Relaxed structures from a DFT study of Mn at the Σ11 (113)[1-10] symmetric tilt grain boundary in fcc Cu

They can include metastable forms and reference structures, such as a clean host or a free molecule. Learned potentials proposed many of the starting structures, and made any amorphous part.

A slab (Cu175Mn, net moment 4.2 μB), relaxed in r2SCAN with the first 24 atoms held:
176
Lattice="5.0567 -8.3857 0 5.0567 8.3857 0 0 0 35.59" pbc="T T F"
Cu 3.157 -3.975 16.061
Cu 5.686 -3.975 16.061
Cu 1.893 0.218 16.061
Cu 4.422 0.218 16.061
Cu 6.95 0.218 16.061
Cu 9.479 0.218 16.061
Cu 3.157 4.411 16.061
Cu 5.686 4.411 16.061
Cu 5.686 -6.247 17.254
Cu 1.893 -2.054 17.254
Cu 4.422 -2.054 17.254
Cu 6.95 -2.054 17.254
Cu 3.158 2.139 17.254
Cu 5.686 2.139 17.254
Cu 8.214 2.139 17.254
Cu 4.422 6.332 17.254
Cu 3.157 -3.977 18.452
Cu 5.686 -3.977 18.452
Cu 1.893 0.216 18.452
Cu 4.422 0.216 18.452
Cu 6.95 0.216 18.452
Cu 9.479 0.216 18.452
Cu 3.157 4.409 18.452
Cu 5.686 4.409 18.452
Cu 4.448 -4.372 6.506
Cu 6.976 -4.371 6.506
Cu 0.655 -0.179 6.506
Cu 3.184 -0.179 6.506
Cu 5.712 -0.179 6.506
Cu 8.24 -0.179 6.506
Cu 4.448 4.014 6.506
Cu 6.976 4.014 6.506
Cu 4.448 -6.659 7.43
Cu 3.184 -2.466 7.43
Cu 5.712 -2.466 7.43
Cu 8.24 -2.466 7.43
Cu 1.919 1.727 7.43
Cu 4.448 1.727 7.43
Cu 6.976 1.727 7.431
Cu 5.712 5.92 7.43
Cu 3.182 -4.777 8.559
Cu 5.71 -4.778 8.559
Cu 1.917 -0.585 8.559
Cu 4.446 -0.585 8.559
Cu 6.974 -0.585 8.559
Cu 9.502 -0.585 8.559
Cu 3.182 3.608 8.559
Cu 5.71 3.608 8.559
Cu 5.707 -7.045 9.623
Cu 1.915 -2.852 9.623
Cu 4.443 -2.852 9.623
Cu 6.971 -2.852 9.623
Cu 3.179 1.34 9.623
Cu 5.707 1.34 9.623
Cu 8.236 1.34 9.623
Cu 4.443 5.533 9.623
Cu 4.439 -5.136 10.709
Cu 6.968 -5.135 10.709
Cu 0.647 -0.943 10.709
Cu 3.175 -0.943 10.709
Cu 5.704 -0.943 10.709
Cu 8.232 -0.943 10.709
Cu 4.439 3.25 10.709
Cu 6.968 3.25 10.709
Cu 3.17 -3.225 11.781
Cu 5.699 -3.225 11.781
Cu 1.906 0.968 11.781
Cu 4.434 0.967 11.781
Cu 6.963 0.967 11.782
Cu 9.491 0.967 11.781
Cu 3.17 5.16 11.781
Cu 5.698 5.16 11.781
Cu 5.695 -5.516 12.87
Cu 1.902 -1.323 12.87
Cu 4.431 -1.323 12.87
Cu 6.959 -1.323 12.87
Cu 3.166 2.87 12.87
Cu 5.695 2.87 12.87
Cu 8.223 2.87 12.87
Cu 4.43 7.063 12.87
Cu 4.427 -3.605 13.928
Cu 6.955 -3.605 13.928
Cu 0.634 0.588 13.928
Cu 3.163 0.588 13.928
Cu 5.691 0.588 13.928
Cu 8.219 0.588 13.928
Cu 4.427 4.781 13.928
Cu 6.955 4.781 13.928
Cu 4.425 -5.893 15.046
Cu 3.161 -1.7 15.046
Cu 5.689 -1.7 15.046
Cu 8.218 -1.7 15.046
Cu 1.897 2.492 15.046
Cu 4.425 2.493 15.046
Cu 6.953 2.493 15.045
Cu 5.689 6.686 15.045
Cu 4.425 -5.894 19.461
Cu 3.16 -1.702 19.46
Cu 5.689 -1.702 19.462
Cu 8.217 -1.702 19.462
Cu 1.896 2.491 19.462
Cu 4.424 2.491 19.461
Cu 6.953 2.492 19.461
Cu 5.689 6.683 19.46
Cu 4.429 -3.605 20.588
Cu 6.957 -3.607 20.59
Cu 0.636 0.587 20.587
Cu 3.165 0.587 20.587
Cu 5.695 0.586 20.584
Cu 8.22 0.586 20.584
Cu 4.428 4.78 20.588
Cu 6.957 4.78 20.588
Cu 5.696 -5.517 21.637
Cu 1.903 -1.326 21.633
Cu 4.432 -1.326 21.635
Cu 6.96 -1.326 21.637
Cu 3.167 2.869 21.637
Cu 5.696 2.868 21.633
Cu 8.224 2.868 21.633
Cu 4.431 7.06 21.635
Cu 3.17 -3.227 22.735
Cu 5.7 -3.227 22.74
Cu 1.906 0.967 22.73
Cu 4.44 0.963 22.726
Cu 6.963 0.963 22.733
Cu 9.486 0.963 22.727
Cu 3.17 5.158 22.74
Cu 5.699 5.159 22.735
Cu 4.434 -5.134 23.797
Cu 6.967 -5.137 23.808
Cu 0.648 -0.943 23.795
Cu 3.172 -0.944 23.795
Cu 5.701 -0.942 23.804
Cu 8.232 -0.942 23.804
Cu 6.967 3.245 23.795
Cu 4.442 3.251 23.797
Cu 5.695 -7.048 24.874
Cu 1.914 -2.865 24.889
Cu 4.436 -2.842 24.89
Cu 6.971 -2.844 24.895
Cu 3.191 1.336 24.874
Cu 5.71 1.339 24.889
Cu 8.232 1.339 24.889
Cu 4.449 5.545 24.891
Cu 3.178 -4.77 25.965
Cu 5.697 -4.746 25.96
Cu 1.918 -0.6 25.961
Cu 4.44 -0.571 25.976
Cu 6.975 -0.573 25.971
Cu 9.509 -0.571 25.976
Cu 3.195 3.639 25.96
Cu 5.714 3.615 25.965
Cu 3.187 -2.511 27.049
Cu 5.715 -2.495 27.049
Cu 8.24 -2.495 27.049
Cu 6.978 1.687 27.042
Cu 5.711 5.875 27.048
Cu 4.429 -6.698 27.053
Mn 1.921 1.704 27.068
Cu 4.471 1.688 27.053
Cu 4.454 -4.401 28.163
Cu 6.979 -4.36 28.211
Cu 0.649 -0.218 28.195
Cu 3.198 -0.218 28.195
Cu 5.716 -0.198 28.175
Cu 8.244 -0.198 28.174
Cu 4.449 3.984 28.162
Cu 6.98 3.99 28.166
Cu 1.923 -2.121 29.105
Cu 4.461 -2.128 29.111
Cu 6.98 -2.076 29.116
Cu 5.727 2.087 29.105
Cu 8.234 2.087 29.105
Cu 4.442 6.257 29.111
Cu 5.705 -6.293 29.153
Cu 3.199 2.093 29.153

A slab (Cu175Mn, net moment 4.5 μB), relaxed in r2SCAN with the first 24 atoms held:
176
Lattice="5.0567 -8.3857 0 5.0567 8.3857 0 0 0 35.59" pbc="T T F"
Cu 3.157 -3.975 16.061
Cu 5.686 -3.975 16.061
Cu 1.893 0.218 16.061
Cu 4.422 0.218 16.061
Cu 6.95 0.218 16.061
Cu 9.479 0.218 16.061
Cu 3.157 4.411 16.061
Cu 5.686 4.411 16.061
Cu 5.686 -6.247 17.254
Cu 1.893 -2.054 17.254
Cu 4.422 -2.054 17.254
Cu 6.95 -2.054 17.254
Cu 3.158 2.139 17.254
Cu 5.686 2.139 17.254
Cu 8.214 2.139 17.254
Cu 4.422 6.332 17.254
Cu 3.157 -3.977 18.452
Cu 5.686 -3.977 18.452
Cu 1.893 0.216 18.452
Cu 4.422 0.216 18.452
Cu 6.95 0.216 18.452
Cu 9.479 0.216 18.452
Cu 3.157 4.409 18.452
Cu 5.686 4.409 18.452
Cu 4.448 -4.371 6.508
Cu 6.976 -4.371 6.508
Cu 0.655 -0.178 6.508
Cu 3.183 -0.178 6.508
Cu 5.712 -0.178 6.508
Cu 8.24 -0.178 6.508
Cu 4.448 4.015 6.508
Cu 6.976 4.015 6.508
Cu 4.448 -6.658 7.432
Cu 3.184 -2.465 7.432
Cu 5.712 -2.465 7.432
Cu 8.24 -2.465 7.432
Cu 1.919 1.728 7.432
Cu 4.448 1.728 7.432
Cu 6.976 1.728 7.432
Cu 5.712 5.921 7.432
Cu 3.182 -4.777 8.56
Cu 5.71 -4.777 8.56
Cu 1.917 -0.584 8.56
Cu 4.446 -0.584 8.56
Cu 6.974 -0.584 8.56
Cu 9.502 -0.584 8.56
Cu 3.182 3.609 8.56
Cu 5.71 3.609 8.56
Cu 5.707 -7.045 9.624
Cu 1.915 -2.852 9.624
Cu 4.443 -2.852 9.624
Cu 6.971 -2.852 9.624
Cu 3.179 1.341 9.624
Cu 5.707 1.341 9.624
Cu 8.236 1.341 9.624
Cu 4.443 5.534 9.624
Cu 4.439 -5.135 10.71
Cu 6.968 -5.135 10.71
Cu 0.647 -0.942 10.71
Cu 3.175 -0.942 10.71
Cu 5.704 -0.942 10.71
Cu 8.232 -0.942 10.71
Cu 4.439 3.251 10.71
Cu 6.968 3.251 10.71
Cu 3.17 -3.225 11.782
Cu 5.698 -3.225 11.782
Cu 1.906 0.968 11.782
Cu 4.434 0.968 11.782
Cu 6.963 0.968 11.782
Cu 9.491 0.968 11.782
Cu 3.17 5.161 11.782
Cu 5.698 5.161 11.782
Cu 5.695 -5.515 12.871
Cu 1.902 -1.323 12.871
Cu 4.43 -1.323 12.87
Cu 6.959 -1.323 12.871
Cu 3.166 2.87 12.871
Cu 5.695 2.87 12.871
Cu 8.223 2.87 12.871
Cu 4.43 7.063 12.871
Cu 4.427 -3.605 13.928
Cu 6.955 -3.605 13.928
Cu 0.634 0.588 13.928
Cu 3.163 0.588 13.928
Cu 5.691 0.588 13.928
Cu 8.219 0.588 13.928
Cu 4.427 4.781 13.928
Cu 6.955 4.781 13.928
Cu 4.425 -5.893 15.046
Cu 3.161 -1.7 15.046
Cu 5.689 -1.7 15.046
Cu 8.218 -1.7 15.046
Cu 1.897 2.493 15.046
Cu 4.425 2.493 15.046
Cu 6.953 2.493 15.046
Cu 5.689 6.686 15.046
Cu 4.425 -5.895 19.461
Cu 3.16 -1.702 19.46
Cu 5.689 -1.702 19.46
Cu 8.217 -1.702 19.46
Cu 1.896 2.491 19.462
Cu 4.424 2.491 19.462
Cu 6.953 2.491 19.459
Cu 5.689 6.684 19.461
Cu 4.429 -3.606 20.587
Cu 6.957 -3.605 20.587
Cu 0.636 0.588 20.588
Cu 3.164 0.588 20.588
Cu 5.692 0.587 20.587
Cu 8.222 0.587 20.587
Cu 4.428 4.78 20.587
Cu 6.957 4.78 20.588
Cu 5.696 -5.517 21.636
Cu 1.903 -1.325 21.634
Cu 4.432 -1.324 21.632
Cu 6.96 -1.325 21.633
Cu 3.166 2.869 21.636
Cu 5.696 2.868 21.633
Cu 8.224 2.868 21.632
Cu 4.431 7.061 21.632
Cu 3.172 -3.227 22.733
Cu 5.7 -3.226 22.736
Cu 1.906 0.968 22.737
Cu 4.434 0.967 22.735
Cu 6.963 0.964 22.732
Cu 9.492 0.967 22.734
Cu 3.169 5.16 22.736
Cu 5.697 5.159 22.733
Cu 4.441 -5.134 23.797
Cu 6.967 -5.129 23.804
Cu 0.644 -0.942 23.794
Cu 3.175 -0.942 23.793
Cu 5.703 -0.943 23.796
Cu 8.23 -0.943 23.796
Cu 6.967 3.249 23.792
Cu 4.436 3.251 23.798
Cu 5.71 -7.037 24.889
Cu 1.914 -2.854 24.879
Cu 4.445 -2.852 24.887
Cu 6.971 -2.849 24.897
Cu 3.174 1.349 24.889
Cu 5.707 1.342 24.883
Cu 8.236 1.342 24.884
Cu 4.441 5.534 24.888
Cu 1.918 -0.579 25.948
Cu 3.182 -4.766 25.954
Cu 5.717 -4.758 25.983
Cu 4.44 -0.567 25.951
Cu 6.974 -0.565 25.961
Cu 9.508 -0.567 25.951
Cu 3.177 3.628 25.983
Cu 5.711 3.62 25.954
Cu 4.454 -6.685 27.032
Cu 3.183 -2.507 27.031
Cu 5.71 -2.479 27.041
Cu 8.243 -2.479 27.041
Cu 4.443 1.7 27.031
Cu 6.977 1.704 27.03
Cu 5.713 5.878 27.031
Cu 1.921 1.684 27.051
Cu 0.665 -0.228 28.139
Cu 3.179 -0.228 28.139
Cu 5.689 -0.158 28.14
Cu 8.269 -0.158 28.141
Cu 4.418 -4.405 28.165
Cu 4.485 3.982 28.165
Cu 6.98 3.998 28.155
Mn 6.98 -4.342 28.361
Cu 5.681 -6.373 29.121
Cu 1.922 -2.12 29.093
Cu 4.472 -2.115 29.09
Cu 6.979 -1.944 29.125
Cu 3.222 2.012 29.121
Cu 5.73 2.094 29.1
Cu 8.23 2.094 29.101
Cu 4.429 6.271 29.09

A slab (Cu175Mn, net moment 4.7 μB), relaxed in r2SCAN with the first 24 atoms held:
176
Lattice="5.0567 -8.3857 0 5.0567 8.3857 0 0 0 35.59" pbc="T T F"
Cu 3.157 -3.975 16.061
Cu 5.686 -3.975 16.061
Cu 1.893 0.218 16.061
Cu 4.422 0.218 16.061
Cu 6.95 0.218 16.061
Cu 9.479 0.218 16.061
Cu 3.157 4.411 16.061
Cu 5.686 4.411 16.061
Cu 5.686 -6.247 17.254
Cu 1.893 -2.054 17.254
Cu 4.422 -2.054 17.254
Cu 6.95 -2.054 17.254
Cu 3.158 2.139 17.254
Cu 5.686 2.139 17.254
Cu 8.214 2.139 17.254
Cu 4.422 6.332 17.254
Cu 3.157 -3.977 18.452
Cu 5.686 -3.977 18.452
Cu 1.893 0.216 18.452
Cu 4.422 0.216 18.452
Cu 6.95 0.216 18.452
Cu 9.479 0.216 18.452
Cu 3.157 4.409 18.452
Cu 5.686 4.409 18.452
Cu 4.448 -4.371 6.507
Cu 6.976 -4.371 6.507
Cu 0.655 -0.178 6.507
Cu 3.184 -0.178 6.507
Cu 5.712 -0.178 6.507
Cu 8.241 -0.178 6.507
Cu 4.448 4.015 6.507
Cu 6.976 4.015 6.507
Cu 4.448 -6.658 7.431
Cu 3.184 -2.465 7.431
Cu 5.712 -2.465 7.431
Cu 8.241 -2.465 7.431
Cu 1.92 1.728 7.431
Cu 4.448 1.728 7.431
Cu 6.976 1.728 7.431
Cu 5.712 5.92 7.431
Cu 3.182 -4.777 8.559
Cu 5.71 -4.777 8.559
Cu 1.918 -0.584 8.559
Cu 4.446 -0.584 8.559
Cu 6.974 -0.584 8.559
Cu 9.503 -0.584 8.559
Cu 3.182 3.609 8.559
Cu 5.71 3.609 8.559
Cu 5.707 -7.045 9.624
Cu 1.915 -2.852 9.624
Cu 4.443 -2.852 9.624
Cu 6.971 -2.852 9.624
Cu 3.179 1.341 9.624
Cu 5.707 1.341 9.624
Cu 8.236 1.341 9.624
Cu 4.443 5.534 9.624
Cu 4.439 -5.135 10.709
Cu 6.968 -5.135 10.709
Cu 0.647 -0.942 10.71
Cu 3.175 -0.942 10.709
Cu 5.704 -0.942 10.709
Cu 8.232 -0.942 10.709
Cu 4.439 3.251 10.709
Cu 6.968 3.251 10.709
Cu 3.17 -3.225 11.782
Cu 5.699 -3.225 11.782
Cu 1.906 0.968 11.782
Cu 4.434 0.968 11.782
Cu 6.963 0.968 11.782
Cu 9.491 0.968 11.782
Cu 3.17 5.161 11.782
Cu 5.699 5.161 11.782
Cu 5.695 -5.515 12.87
Cu 1.902 -1.323 12.871
Cu 4.431 -1.323 12.87
Cu 6.959 -1.323 12.87
Cu 3.166 2.87 12.87
Cu 5.695 2.87 12.87
Cu 8.223 2.87 12.87
Cu 4.43 7.063 12.871
Cu 4.427 -3.605 13.928
Cu 6.955 -3.605 13.928
Cu 0.634 0.588 13.928
Cu 3.163 0.588 13.928
Cu 5.691 0.588 13.928
Cu 8.219 0.588 13.928
Cu 4.427 4.781 13.928
Cu 6.955 4.781 13.928
Cu 4.425 -5.893 15.046
Cu 3.161 -1.7 15.046
Cu 5.689 -1.7 15.045
Cu 8.218 -1.7 15.046
Cu 1.897 2.493 15.046
Cu 4.425 2.493 15.045
Cu 6.953 2.493 15.045
Cu 5.689 6.686 15.046
Cu 4.425 -5.895 19.461
Cu 3.161 -1.701 19.461
Cu 5.689 -1.702 19.461
Cu 8.217 -1.702 19.461
Cu 1.896 2.491 19.461
Cu 4.425 2.491 19.462
Cu 6.953 2.491 19.461
Cu 5.689 6.684 19.462
Cu 4.429 -3.606 20.587
Cu 6.957 -3.606 20.587
Cu 0.636 0.587 20.589
Cu 3.163 0.587 20.588
Cu 5.693 0.587 20.585
Cu 8.223 0.587 20.588
Cu 4.429 4.78 20.587
Cu 6.957 4.78 20.587
Cu 5.696 -5.518 21.634
Cu 1.903 -1.325 21.635
Cu 4.432 -1.325 21.634
Cu 6.96 -1.325 21.634
Cu 3.165 2.868 21.635
Cu 5.695 2.868 21.634
Cu 8.226 2.868 21.635
Cu 4.431 7.061 21.635
Cu 3.171 -3.228 22.734
Cu 5.699 -3.228 22.735
Cu 1.905 0.966 22.738
Cu 4.434 0.965 22.73
Cu 6.963 0.965 22.729
Cu 9.492 0.966 22.738
Cu 3.169 5.158 22.734
Cu 5.699 5.158 22.734
Cu 4.44 -5.134 23.802
Cu 6.964 -5.134 23.803
Cu 0.646 -0.942 23.798
Cu 3.177 -0.942 23.798
Cu 5.703 -0.944 23.799
Cu 8.228 -0.942 23.798
Cu 4.436 3.25 23.797
Cu 6.968 3.25 23.797
Cu 5.707 -7.04 24.895
Cu 1.917 -2.851 24.884
Cu 4.445 -2.852 24.89
Cu 6.97 -2.852 24.89
Cu 3.179 1.343 24.885
Cu 5.707 1.337 24.875
Cu 8.234 1.343 24.885
Cu 4.44 5.534 24.884
Cu 3.185 -4.763 25.966
Cu 5.711 -4.765 25.978
Cu 1.923 -0.567 25.955
Cu 4.447 -0.571 25.968
Cu 6.976 -0.571 25.968
Cu 9.499 -0.567 25.955
Cu 3.18 3.622 25.966
Cu 5.711 3.619 25.954
Cu 3.184 -2.486 27.032
Cu 5.713 -2.495 27.039
Cu 8.243 -2.486 27.033
Cu 4.454 1.698 27.019
Cu 6.972 1.697 27.019
Cu 5.714 5.884 27.019
Cu 4.454 -6.685 27.055
Cu 1.915 1.701 27.055
Cu 0.659 -0.218 28.121
Cu 4.457 4.022 28.149
Cu 6.972 4.021 28.149
Cu 4.449 -4.38 28.174
Cu 6.981 -4.379 28.174
Cu 3.181 -0.173 28.177
Cu 5.716 -0.18 28.163
Cu 8.25 -0.173 28.177
Cu 1.922 -2.089 29.087
Cu 4.451 -2.089 29.088
Cu 6.982 -2.089 29.088
Cu 3.24 2.123 29.081
Cu 5.714 2.11 29.08
Cu 8.189 2.122 29.082
Cu 4.454 6.297 29.087
Mn 5.713 -6.349 29.32
